Relaxed structures: P21/c LaTaO4(001) on P42/mnm ZnF2(100)

1 cell of LaTaO4(001) on 3 of ZnF2(100), with [010] along [01-1]; the film is strained by +4.7% and −0.8% in the plane and −0.9% along its normal. The learned potential PET-MAD placed the film on the substrate, for up to three pairs of terminations. DFT then relaxed up to 6 Å on each side of the interface, with the rest of the substrate held and the rest of the film rigid, and the same atoms of each slab alone.

The interface (48 F, 10 La, 40 O, 10 Ta and 24 Zn atoms), relaxed in r2SCAN+rVV10:
132
Lattice="3.132 4.683 0 -6.264 4.683 0 0 0 50.4" pbc="T T F"
F -0.003 1.724 6.712
F -3.135 6.407 6.712
F -0.003 6.407 6.712
Zn -1.568 2.306 7.685
Zn -4.7 6.989 7.685
Zn -1.568 6.989 7.685
F -3.133 3.37 8.561
F -0.001 3.37 8.561
F -3.133 8.053 8.561
F -4.697 5.656 9.175
F -1.565 5.656 9.175
F 1.568 5.656 9.175
Zn 0.001 0.006 10.06
Zn -3.131 4.689 10.06
Zn 0.001 4.689 10.06
F -4.696 3.748 10.963
F -1.564 3.747 10.963
F 1.568 3.747 10.963
F 0 1.41 11.498
F -3.132 6.093 11.498
F 0 6.093 11.498
Zn -1.566 2.341 12.405
Zn 1.566 2.341 12.405
Zn -1.566 7.024 12.405
F -3.132 3.265 13.328
F 0 3.265 13.328
F -3.132 7.948 13.328
F -4.698 5.606 13.822
F -1.566 5.606 13.822
F 1.566 5.606 13.822
Zn 0 0 14.746
Zn -3.132 4.683 14.746
Zn 0 4.683 14.746
F -4.698 3.76 15.669
F -1.566 3.759 15.669
F 1.566 3.759 15.669
F 0 1.418 16.164
F -3.132 6.101 16.164
F 0 6.101 16.164
Zn -1.566 2.341 17.087
Zn 1.566 2.341 17.087
Zn -1.566 7.024 17.087
F -3.132 3.265 18.011
F 0 3.265 18.011
F -3.132 7.948 18.011
F -4.698 5.606 18.506
F -1.566 5.606 18.506
F 1.566 5.606 18.506
Zn 0 0 19.429
Zn -3.132 4.683 19.429
Zn 0 4.683 19.429
F -4.709 3.714 20.277
F 1.546 3.756 20.32
F -1.53 3.731 20.354
F -0.001 1.42 20.876
F -3.136 6.024 20.915
F -0.006 6.077 20.865
Zn 1.534 2.396 21.739
Zn -1.577 2.345 21.818
Zn -1.549 7.002 21.762
F -3.135 3.462 22.462
F -3.14 8.064 22.45
F -0.004 3.187 22.957
F 1.522 5.677 23.241
F -4.726 5.799 23.259
F -1.482 5.842 23.421
Zn -0.059 0.065 23.884
Zn -3.101 4.777 23.943
F -4.745 3.669 24.591
Zn -0.058 2.948 24.933
F -2.055 3.238 24.885
F 2.072 3.358 24.998
O -3.041 5.621 25.699
O -0.497 1.213 25.826
La -0.756 6.536 25.854
O 0.226 4.35 26.39
Ta 2.27 4.315 26.873
O -5.263 4.062 27.205
Ta -3.577 5.307 27.459
O -4.418 7.152 27.528
O -2.925 3.358 27.641
O -1.812 5.798 27.988
La -0.723 3.042 28.231
O 1.994 5.237 28.521
O -4.163 5.273 29.424
La -1.38 7.478 29.647
O -0.168 4.393 30.025
O -2.24 2.261 30.3
Ta 1.549 5.069 30.55
O -3.88 7.955 30.576
O 0.064 1.395 31.165
Ta -4.255 6.011 31.254
O -2.246 6.074 31.454
O -4.075 4.138 31.756
La -1.414 3.848 32.004
O 0.915 4.844 32.381
O -4.319 6.558 33.155
La -1.99 7.542 33.53
O -2.474 2.579 33.78
O -1.163 5.318 34.075
Ta 0.85 5.387 34.279
O -0.34 0.643 34.371
O 0.493 3.482 34.949
Ta -4.977 6.355 35.031
O -4.334 4.427 35.256
O -3.207 6.907 35.529
La -2.059 3.933 35.847
O 0.845 6.107 36.167
O 0.742 1.56 36.942
La -2.623 8.418 37.261
O -1.465 5.439 37.58
O -3.481 3.239 37.848
Ta 0.303 5.995 38.076
O 1.1 4.185 38.161
O -1.19 2.379 38.716
Ta 0.742 2.27 38.755
O -3.524 7.029 39.01
O -5.374 5.124 39.355
La -2.643 4.816 39.565
O -0.344 5.808 39.943
O 0.695 2.981 40.671
La -3.216 8.48 41.196
O -3.758 3.552 41.333
O -2.477 6.206 41.629
O -1.649 1.631 42.046
Ta -0.435 6.348 42.008
Ta 0.105 2.64 42.389
O -0.855 4.365 42.657
O -5.532 5.451 42.671
O 1.691 3.135 43.177
La -3.388 4.844 43.262
O -0.679 7.172 43.659

The strained slab of P21/c LaTaO4(001) alone (10 La, 40 O and 10 Ta atoms), relaxed in r2SCAN+rVV10:
60
Lattice="3.132 4.683 0 -6.264 4.683 0 0 0 32" pbc="T T F"
O -2.857 5.599 6.989
La -0.697 6.506 7.443
O -1.268 1.611 7.567
O 0.203 4.412 7.895
O -5.357 4.399 7.963
Ta 2.14 4.568 8.284
Ta -3.656 5.439 8.649
O -4.389 7.264 8.714
O -3.142 3.461 9.02
O -1.878 5.894 9.355
La -0.847 3.091 9.524
O 2.238 5.233 10.007
O -4.234 5.357 10.735
La -1.437 7.565 11.046
O -0.152 4.414 11.35
O -2.279 2.284 11.637
Ta 1.534 5.095 11.934
O -3.888 7.981 11.99
O 0.042 1.421 12.521
Ta -4.277 6.037 12.61
O -2.268 6.1 12.81
O -4.098 4.164 13.112
La -1.437 3.874 13.36
O 0.892 4.87 13.737
O -4.341 6.584 14.511
La -2.012 7.568 14.886
O -2.497 2.605 15.136
O -1.186 5.344 15.431
Ta 0.827 5.413 15.635
O -0.363 0.669 15.727
O 0.47 3.508 16.305
Ta -4.999 6.381 16.387
O -4.356 4.453 16.612
O -3.23 6.933 16.886
La -2.082 3.959 17.203
O 0.823 6.133 17.523
O 0.72 1.586 18.298
La -2.646 8.444 18.617
O -1.488 5.465 18.936
O -3.504 3.265 19.204
Ta 0.28 6.021 19.432
O 1.077 4.211 19.517
Ta 0.719 2.296 20.111
O -1.213 2.405 20.072
O -3.546 7.056 20.366
O -5.397 5.15 20.711
La -2.666 4.842 20.921
O -0.367 5.834 21.299
O 0.672 3.008 22.027
La -3.239 8.506 22.552
O -3.781 3.578 22.689
O -2.499 6.232 22.985
O -1.672 1.657 23.402
Ta -0.458 6.374 23.364
Ta 0.083 2.666 23.745
O -0.877 4.391 24.013
O -5.554 5.477 24.027
O 1.668 3.161 24.533
La -3.41 4.87 24.618
O -0.702 7.198 25.015
